Relaxed structures: C2/m NbAs2(001) on P31c Si3N4(10-10)

8 cells of NbAs2(001) on 3 of Si3N4(10-10), with [100] along [1-213]; the film is strained by +2.7% and −0.4% in the plane and −0.6% along its normal. The learned potential PET-MAD placed the film on the substrate, for up to three pairs of terminations. DFT then relaxed up to 6 Å on each side of the interface, with the rest of the substrate held and the rest of the film rigid, and the same atoms of each slab alone.

The interface (64 As, 144 N, 32 Nb and 108 Si atoms), relaxed in r2SCAN+rVV10:
348
Lattice="5.6136 7.7442 0 -11.2272 7.7442 0 0 0 48" pbc="T T F"
N -4.771 6.242 7.267
N 0.843 6.242 7.267
N -4.771 13.986 7.267
N -9.709 9.035 7.45
N -4.096 9.035 7.45
N 1.518 9.035 7.45
N -2.829 3.973 7.848
N 2.784 3.973 7.848
N -2.829 11.717 7.848
Si -10.549 7.752 7.958
Si -4.936 7.752 7.958
Si 0.678 7.752 7.958
Si -3.775 5.329 8.15
Si 1.839 5.329 8.15
Si -3.774 13.073 8.15
Si 1.753 2.566 8.46
Si -3.86 10.31 8.46
Si 1.753 10.31 8.46
Si -1.454 3.574 9.117
Si -7.068 11.318 9.117
Si -1.454 11.318 9.117
N 0.137 2.799 9.355
N -5.476 10.543 9.355
N 0.137 10.543 9.355
N -5.782 7.744 9.501
N -0.168 7.744 9.501
N 5.445 7.744 9.501
N -2.599 2.407 9.657
N -8.212 10.151 9.657
N -2.599 10.151 9.657
N -4.07 5.553 9.824
N 1.544 5.553 9.824
N -4.07 13.297 9.824
N -6.954 5.07 10.022
N -1.34 5.07 10.022
N -6.954 12.814 10.022
Si -5.631 6.179 10.278
Si -0.017 6.179 10.278
Si -5.631 13.924 10.278
Si -0.034 1.431 10.546
Si -5.647 9.175 10.546
Si -0.034 9.175 10.546
Si -2.817 5.232 10.941
Si 2.796 5.232 10.941
Si -2.817 12.976 10.941
Si -2.828 2.238 11.307
Si -8.442 9.982 11.307
Si -2.828 9.982 11.307
N -9.785 8.925 11.519
N -4.171 8.925 11.519
N 1.443 8.925 11.519
N -1.266 1.651 11.806
N -6.88 9.395 11.806
N -1.266 9.395 11.806
N -3.12 3.848 11.911
N 2.494 3.848 11.911
N -3.12 11.592 11.911
N -5.433 6.541 11.965
N 0.181 6.541 11.965
N -5.433 14.285 11.965
N -8.233 6.516 12.06
N -2.62 6.516 12.06
N 2.994 6.516 12.06
Si -9.64 7.454 12.422
Si -4.027 7.454 12.422
Si 1.587 7.454 12.422
Si -6.78 6.429 13.007
Si -1.166 6.429 13.007
Si 4.447 6.429 13.007
Si -1.166 1.629 13.55
Si -2.808 4.094 13.579
Si 2.806 4.094 13.579
Si -6.78 9.373 13.55
Si -1.166 9.373 13.55
Si -2.808 11.838 13.579
N -6.89 4.9 13.823
N -1.277 4.9 13.823
N -6.89 12.644 13.823
N -2.589 2.452 14.108
N 0.218 2.452 14.149
N -9.584 7.744 14.129
N -6.777 7.744 14.129
N -3.97 7.744 14.129
N -1.163 7.744 14.129
N 1.644 7.744 14.129
N 4.45 7.744 14.129
N -8.203 10.196 14.108
N -5.396 10.196 14.149
N -2.589 10.196 14.108
N 0.218 10.196 14.149
N -4.083 4.9 14.434
N 1.53 4.9 14.434
N -4.083 12.644 14.434
Si -5.615 4.094 14.678
Si -0.001 4.094 14.678
Si -9.587 9.373 14.707
Si -3.973 9.373 14.707
Si 1.64 9.373 14.707
Si -5.615 11.838 14.678
Si -3.973 6.429 15.25
Si 1.64 6.429 15.25
Si -3.973 14.173 15.25
Si -6.78 7.431 15.828
Si -1.166 7.431 15.828
Si 4.447 7.431 15.828
N -5.396 6.5 16.241
N 0.218 6.5 16.241
N -5.396 14.244 16.241
N -8.203 6.536 16.262
N -2.589 6.536 16.262
N 3.024 6.536 16.262
N -0.316 3.872 16.364
N -9.697 9.431 16.439
N -4.083 9.431 16.439
N 1.53 9.431 16.439
N -5.929 11.616 16.364
N -0.316 11.616 16.364
N -1.277 1.158 16.744
N -6.89 8.902 16.744
N -1.277 8.902 16.744
Si -0.001 2.301 17.015
Si -5.615 10.045 17.015
Si -0.001 10.045 17.015
Si -5.615 5.221 17.399
Si -0.001 5.221 17.399
Si -5.615 12.966 17.399
Si -8.422 9.093 17.565
Si -2.808 9.093 17.565
Si 2.806 9.093 17.565
Si -8.422 6.173 17.949
Si -2.808 6.173 17.949
Si 2.806 6.173 17.949
N -4.083 5.03 18.219
N 1.53 5.03 18.219
N -4.083 12.774 18.219
N -6.89 5.559 18.524
N -1.277 5.559 18.524
N -6.89 13.303 18.524
N -8.736 7.744 18.6
N -3.123 7.744 18.6
N 2.491 7.744 18.6
N -2.589 2.628 18.722
N 0.218 2.664 18.701
N -8.203 10.372 18.722
N -5.396 10.409 18.701
N -2.589 10.372 18.722
N 0.218 10.409 18.701
Si -3.973 3.558 19.136
Si 1.64 3.558 19.136
Si -3.973 11.303 19.136
Si -1.166 2.557 19.714
Si -6.78 10.301 19.714
Si -1.166 10.301 19.714
Si -6.78 5.501 20.257
Si -1.166 5.501 20.257
Si -8.422 7.966 20.286
Si -2.808 7.966 20.286
Si 2.806 7.966 20.286
Si -6.78 13.245 20.257
N -1.277 1.028 20.53
N -6.89 8.772 20.53
N -1.277 8.772 20.53
N -3.97 3.872 20.835
N -1.163 3.872 20.835
N 1.644 3.872 20.835
N -8.203 6.324 20.814
N -2.589 6.324 20.814
N 3.025 6.324 20.814
N -6.777 11.616 20.835
N -3.97 11.616 20.835
N -1.163 11.616 20.835
N -5.396 6.324 20.856
N 0.218 6.324 20.856
N -5.396 14.068 20.856
N -9.697 8.772 21.14
N -4.083 8.772 21.14
N 1.53 8.772 21.14
Si -0.001 0.222 21.385
Si -3.973 5.501 21.413
Si 1.64 5.501 21.413
Si -5.615 7.966 21.385
Si -0.001 7.966 21.385
Si -3.973 13.245 21.413
Si -3.967 10.3 21.941
Si 1.647 2.555 21.956
Si 1.643 10.301 21.954
Si -1.158 3.57 22.535
Si -6.779 11.3 22.533
Si -1.153 11.313 22.535
N 0.221 2.629 22.94
N -2.575 2.655 22.945
N -5.393 10.366 22.923
N -2.565 10.401 22.929
N -8.19 10.387 22.966
N 0.229 10.385 22.96
N -5.952 7.716 23.055
N 5.285 7.73 23.08
N -0.314 7.766 23.078
N -4.092 13.317 23.145
N 1.519 5.54 23.15
N -4.076 5.559 23.161
N -6.903 5.021 23.486
N -1.269 5.046 23.451
N -6.902 12.759 23.464
Si -5.616 6.162 23.741
Si 0.002 6.193 23.733
Si -5.629 13.904 23.751
Si -0.003 1.348 24.088
Si -5.595 9.068 24.05
Si 0.007 9.109 24.129
Si -2.787 5.239 24.293
Si 2.784 5.191 24.286
Si -2.839 12.967 24.284
Si -2.791 2.295 24.622
Si -8.389 9.992 24.65
Si -2.814 10.036 24.59
N -4.03 8.836 24.767
N -9.692 8.86 24.875
N 1.543 8.927 24.936
N -1.265 1.715 25.218
N -6.835 9.378 25.21
N -3.263 11.574 25.238
N 2.521 3.813 25.318
N -3.074 3.853 25.293
N -1.275 9.504 25.264
N -5.396 6.535 25.435
N 3.003 6.498 25.395
N 0.226 6.604 25.406
N -8.23 6.469 25.488
N -2.546 6.52 25.463
N -5.414 14.181 25.471
Si -3.96 7.445 25.817
Si -9.617 7.427 25.869
Si 1.65 7.454 25.861
Si -6.779 6.338 26.484
Si 4.356 6.301 26.459
Si -1.099 6.44 26.494
Si -2.544 4 26.92
Si -6.681 9.143 26.933
Si -2.911 11.761 26.907
Si -1.105 1.696 26.959
Si 2.73 3.851 27.045
Si -1.339 9.336 27.002
N -1.332 12.466 27.046
N -1.03 4.831 27.092
N 4.493 7.762 27.367
N -8.082 9.968 27.495
N -2.81 10.12 27.521
N -7.251 12.691 27.52
N -1.273 7.762 27.596
N -2.389 2.525 27.749
N -6.739 7.568 27.664
As -4.432 8.91 27.733
As 0.271 3.531 27.844
As -9.317 8.581 28.035
As -0.066 11.478 27.989
As -3.832 5.429 28.06
As 1.462 7.908 28.205
As -4.041 12.864 28.568
As 4.693 7.222 29.107
Nb -7.878 7.232 29.797
Nb -0.67 8.144 29.759
Nb -6.344 12.444 29.753
Nb -2.181 3.418 29.861
Nb -3.59 10.294 29.869
Nb -5.102 5.305 30.134
Nb 2.189 6.432 30.058
Nb 0.619 1.512 30.152
As 2.345 3.778 30.482
As -3.3 7.573 30.491
As -6.181 9.602 30.464
As -0.541 5.644 30.561
As 0.857 10.42 30.624
As -1.998 12.405 30.562
As 3.603 8.704 30.712
As -4.697 14.38 30.858
As -1.801 9.702 31.833
As -0.448 3.035 32.022
As -3.21 4.897 31.965
As -6.072 6.9 31.96
As 0.968 7.814 32.005
As -8.785 8.768 31.986
As -4.615 11.663 31.963
As 3.866 5.875 32.074
Nb -4.405 9.047 32.539
Nb -5.824 4.187 32.635
Nb 1.196 5.183 32.6
Nb -1.592 7.12 32.582
Nb -7.179 11.007 32.571
Nb -0.202 0.362 32.7
Nb -3.022 2.338 32.672
Nb -8.552 6.138 32.657
As 2.112 3.517 34.49
As -0.695 5.453 34.49
As -3.502 7.389 34.49
As 3.515 8.357 34.49
As -6.308 9.325 34.49
As 0.709 10.293 34.49
As -2.098 12.229 34.49
As -4.905 14.165 34.49
As 0.689 1.541 34.863
As -2.118 3.477 34.863
As -4.925 5.413 34.863
As 2.092 6.381 34.863
As -7.731 7.349 34.863
As -0.714 8.317 34.863
As -3.521 10.253 34.863
As -6.328 12.189 34.863
Nb -1.217 1.804 36.719
Nb -4.024 3.74 36.719
Nb 2.993 4.708 36.719
Nb -6.831 5.676 36.719
Nb 0.186 6.644 36.719
Nb -9.637 7.612 36.719
Nb -2.62 8.58 36.719
Nb -5.427 10.516 36.719
As 0.399 3.997 37.285
As -2.408 5.933 37.285
As 4.609 6.901 37.285
As -5.215 7.869 37.285
As 1.802 8.837 37.285
As -8.021 9.805 37.285
As -1.004 10.773 37.285
As -3.811 12.709 37.285
As 0.45 1.225 38.864
As -2.357 3.161 38.864
As -5.163 5.097 38.864
As 1.854 6.065 38.864
As -7.97 7.033 38.864
As -0.953 8.001 38.864
As -3.76 9.937 38.864
As -6.567 11.873 38.864
Nb 2.075 3.409 39.366
Nb -0.732 5.345 39.366
Nb -3.539 7.281 39.366
Nb 3.478 8.249 39.366
Nb -6.345 9.217 39.366
Nb 0.672 10.185 39.366
Nb -2.135 12.121 39.366
Nb -4.942 14.057 39.366
As -0.132 3.171 40.784
As -2.939 5.107 40.784
As 4.078 6.075 40.784
As -5.746 7.043 40.784
As 1.271 8.011 40.784
As -8.553 8.979 40.784
As -1.536 9.947 40.784
As -4.343 11.883 40.784

The strained slab of C2/m NbAs2(001) alone (64 As and 32 Nb atoms), relaxed in r2SCAN+rVV10:
96
Lattice="5.6136 7.7442 0 -11.2272 7.7442 0 0 0 25.92" pbc="T T F"
As 0.827 7.785 6.636
As -8.916 8.865 6.675
As -4.362 3.283 6.77
As -3.132 5.364 6.792
As -2.859 8.712 6.913
As 0.03 3.787 7.092
As 4.254 6.656 7.092
As -4.098 12.557 7.171
Nb 1.994 6.403 8.439
Nb -0.805 8.205 8.423
Nb 0.567 1.593 8.458
Nb -2.194 3.534 8.47
Nb -5.024 5.337 8.549
Nb -8.068 7.388 8.456
Nb -3.713 10.377 8.585
Nb -6.409 12.297 8.569
As -2.067 12.509 8.906
As 2.183 3.783 9.02
As 3.607 8.622 8.994
As -6.298 9.594 9.015
As -0.608 5.648 9.081
As -3.542 7.533 9.094
As 0.69 10.391 9.144
As -4.897 14.434 9.121
As -3.328 4.894 10.539
As -6.176 6.866 10.469
As 0.91 7.768 10.521
As -8.979 8.786 10.53
As -1.941 9.751 10.516
As -0.541 2.964 10.578
As 3.664 5.871 10.586
As -4.807 11.715 10.646
Nb -0.344 0.356 11.136
Nb -3.12 2.271 11.127
Nb -5.925 4.207 11.123
Nb 1.09 5.168 11.124
Nb -8.751 6.161 11.125
Nb -1.714 7.125 11.112
Nb -4.553 9.074 11.106
Nb -7.355 10.972 11.148
As 1.979 3.513 12.991
As -0.828 5.449 12.991
As -3.635 7.386 12.991
As 3.382 8.354 12.991
As -6.442 9.322 12.991
As 0.575 10.29 12.991
As -2.232 12.226 12.991
As -5.038 14.162 12.991
As 0.556 1.538 13.365
As -2.251 3.474 13.365
As -5.058 5.41 13.365
As 1.959 6.378 13.365
As -7.865 7.346 13.365
As -0.848 8.314 13.365
As -3.655 10.25 13.365
As -6.461 12.186 13.365
Nb -1.35 1.801 15.221
Nb -4.157 3.737 15.221
Nb 2.86 4.705 15.221
Nb -6.964 5.673 15.221
Nb 0.053 6.641 15.221
Nb -9.771 7.609 15.221
Nb -2.754 8.577 15.221
Nb -5.56 10.513 15.221
As 0.266 3.994 15.786
As -2.541 5.93 15.786
As 4.476 6.898 15.786
As -5.348 7.866 15.786
As 1.669 8.834 15.786
As -8.155 9.802 15.786
As -1.138 10.77 15.786
As -3.945 12.706 15.786
As 0.317 1.222 17.366
As -2.49 3.158 17.366
As -5.297 5.094 17.366
As 1.72 6.062 17.366
As -8.103 7.03 17.366
As -1.087 7.998 17.366
As -3.893 9.934 17.366
As -6.7 11.87 17.366
Nb 1.942 3.406 17.868
Nb -0.865 5.342 17.868
Nb -3.672 7.278 17.868
Nb 3.345 8.246 17.868
Nb -6.479 9.214 17.868
Nb 0.538 10.182 17.868
Nb -2.268 12.118 17.868
Nb -5.075 14.054 17.868
As -0.266 3.168 19.285
As -3.072 5.104 19.285
As 3.945 6.072 19.285
As -5.879 7.04 19.285
As 1.138 8.008 19.285
As -8.686 8.976 19.285
As -1.669 9.944 19.285
As -4.476 11.88 19.285
